Relaxed structures: Fm-3m NbN(100) on P63/mmc Re(10-10)

6 cells of NbN(100) on 5 of Re(10-10), with [001] along [0001]; the film is strained by +4.1% and +1.0% in the plane and −0.7% along its normal. The learned potential PET-MAD placed the film on the substrate, for up to three pairs of terminations. DFT then relaxed up to 6 Å on each side of the interface, with the rest of the substrate held and the rest of the film rigid, and the same atoms of each slab alone.

The interface (36 N, 36 Nb and 50 Re atoms), relaxed in r2SCAN+rVV10:
122
Lattice="0 4.4478 0 -13.7549 0 0 0 0 38.4" pbc="T T F"
Re -11.003 3.332 7.497
Re -8.252 3.332 7.497
Re -5.501 3.332 7.497
Re -2.75 3.332 7.497
Re 0.001 3.332 7.497
Re -12.381 1.11 8.139
Re -9.63 1.11 8.139
Re -6.879 1.11 8.139
Re -4.128 1.11 8.139
Re -1.377 1.11 8.139
Re -12.38 3.332 9.719
Re -9.629 3.332 9.719
Re -6.878 3.332 9.719
Re -4.127 3.332 9.719
Re -1.376 3.332 9.719
Re -11.004 1.11 10.531
Re -8.253 1.11 10.531
Re -5.502 1.11 10.531
Re -2.751 1.11 10.531
Re 0 1.11 10.531
Re -11.004 3.336 12.139
Re -8.253 3.336 12.139
Re -5.502 3.336 12.139
Re -2.751 3.336 12.139
Re 0 3.336 12.139
Re -12.378 1.112 12.919
Re -9.627 1.111 12.926
Re -6.874 1.111 12.942
Re -4.129 1.112 12.938
Re -1.388 1.112 12.925
Re -12.34 3.336 14.503
Re -9.623 3.335 14.542
Re -6.884 3.335 14.515
Re -4.142 3.336 14.55
Re -1.415 3.336 14.51
Re 0.001 1.113 15.196
Re -8.286 1.109 15.276
Re -10.98 1.111 15.362
Re -5.463 1.111 15.353
Re -2.8 1.113 15.39
Re -13.751 3.337 16.797
Re -11.019 3.336 16.92
Re -8.276 3.335 16.9
Re -5.533 3.336 16.914
Re -2.73 3.339 16.922
Re -12.364 1.113 17.537
Re -6.934 1.114 17.502
Re -1.313 1.117 17.525
Re -9.567 1.102 17.914
Re -4.15 1.113 17.852
Nb -13.644 3.342 19.456
Nb -4.214 3.329 19.66
Nb -9.417 3.352 19.788
N -9.135 1.126 19.929
Nb -2.073 1.097 19.948
Nb -11.449 1.125 19.972
Nb -6.266 1.127 20.034
N -4.226 1.107 19.976
N -13.642 1.122 20.076
N -6.317 3.343 20.113
N -11.475 3.349 20.164
N -2.017 3.335 20.181
N -8.917 3.342 21.969
Nb -9.132 1.105 22.061
N -6.835 1.121 22.136
N -4.27 3.321 22.082
N -13.522 3.354 22.15
N -2.162 1.112 22.172
N -11.402 1.152 22.184
Nb -6.483 3.325 22.183
Nb -13.677 1.089 22.258
Nb -4.444 1.129 22.257
Nb -11.186 3.375 22.286
Nb -1.965 3.363 22.299
Nb -9.144 3.436 24.237
N -8.818 1.196 24.251
Nb -6.559 1.236 24.299
Nb -4.609 3.173 24.317
Nb -0.025 3.447 24.334
Nb -1.94 0.923 24.361
N -4.269 0.964 24.361
Nb -11.057 1.085 24.365
N -13.431 1.202 24.375
N -2.291 3.172 24.4
N -11.449 3.321 24.408
N -6.877 3.447 24.351
Nb -13.623 1.103 26.479
N -11.33 1.103 26.479
Nb -9.038 1.103 26.479
N -6.745 1.103 26.479
Nb -4.453 1.103 26.479
N -2.16 1.103 26.479
N -13.623 3.327 26.479
Nb -11.33 3.327 26.479
N -9.038 3.327 26.479
Nb -6.745 3.327 26.479
N -4.453 3.327 26.479
Nb -2.16 3.327 26.479
N -13.607 1.111 28.629
N -9.022 1.111 28.629
N -4.437 1.111 28.629
N -11.315 3.335 28.629
N -6.73 3.335 28.629
N -2.145 3.335 28.629
Nb -11.313 1.111 28.784
Nb -6.728 1.111 28.784
Nb -2.143 1.111 28.784
Nb -13.606 3.335 28.784
Nb -9.021 3.335 28.784
Nb -4.436 3.335 28.784
Nb -13.617 1.111 30.7
Nb -9.032 1.111 30.7
Nb -4.447 1.111 30.7
Nb -11.324 3.335 30.7
Nb -6.739 3.335 30.7
Nb -2.154 3.335 30.7
N -11.322 1.111 30.965
N -6.737 1.111 30.965
N -2.152 1.111 30.965
N -13.615 3.335 30.965
N -9.03 3.335 30.965
N -4.445 3.335 30.965

The strained slab of Fm-3m NbN(100) alone (36 N and 36 Nb atoms), relaxed in r2SCAN+rVV10:
72
Lattice="0 4.4478 0 -13.7549 0 0 0 0 25.6" pbc="T T F"
N -13.315 1.205 7.23
N -8.73 1.204 7.231
N -4.141 1.205 7.228
N -11.065 3.429 7.231
N -6.476 3.428 7.232
N -1.895 3.429 7.229
Nb -10.944 1.204 7.503
Nb -6.353 1.205 7.503
Nb -1.775 1.205 7.503
Nb -13.438 3.431 7.503
Nb -8.853 3.43 7.503
Nb -4.262 3.43 7.503
Nb -13.493 1.199 9.492
N -11.22 1.203 9.528
Nb -8.908 1.195 9.493
N -6.634 1.198 9.529
Nb -4.323 1.202 9.492
N -2.049 1.203 9.528
N -13.159 3.422 9.527
Nb -10.883 3.429 9.493
N -8.574 3.419 9.527
Nb -6.298 3.423 9.494
N -3.989 3.425 9.527
Nb -1.714 3.428 9.492
N -13.189 1.191 11.672
Nb -10.876 1.186 11.69
N -8.604 1.194 11.673
Nb -6.291 1.193 11.691
N -4.019 1.188 11.672
Nb -1.707 1.187 11.69
Nb -13.498 3.414 11.688
N -11.189 3.411 11.672
Nb -8.914 3.418 11.688
N -6.604 3.417 11.673
Nb -4.328 3.411 11.688
N -2.019 3.412 11.672
Nb -13.346 1.185 13.836
N -11.054 1.185 13.836
Nb -8.761 1.185 13.836
N -6.469 1.185 13.836
Nb -4.176 1.185 13.836
N -1.884 1.185 13.836
N -13.346 3.409 13.836
Nb -11.054 3.409 13.836
N -8.761 3.409 13.836
Nb -6.469 3.409 13.836
N -4.176 3.409 13.836
Nb -1.884 3.409 13.836
N -13.331 1.194 15.986
N -8.746 1.194 15.986
N -4.161 1.194 15.986
N -11.038 3.417 15.986
N -6.453 3.417 15.986
N -1.868 3.417 15.986
Nb -11.037 1.194 16.142
Nb -6.452 1.194 16.142
Nb -1.867 1.194 16.142
Nb -13.329 3.418 16.142
Nb -8.744 3.418 16.142
Nb -4.159 3.418 16.142
Nb -13.34 1.193 18.057
Nb -8.755 1.193 18.057
Nb -4.17 1.193 18.057
Nb -11.048 3.417 18.057
Nb -6.463 3.417 18.057
Nb -1.878 3.417 18.057
N -11.046 1.193 18.323
N -6.461 1.193 18.323
N -1.876 1.193 18.323
N -13.338 3.417 18.323
N -8.753 3.417 18.323
N -4.168 3.417 18.323
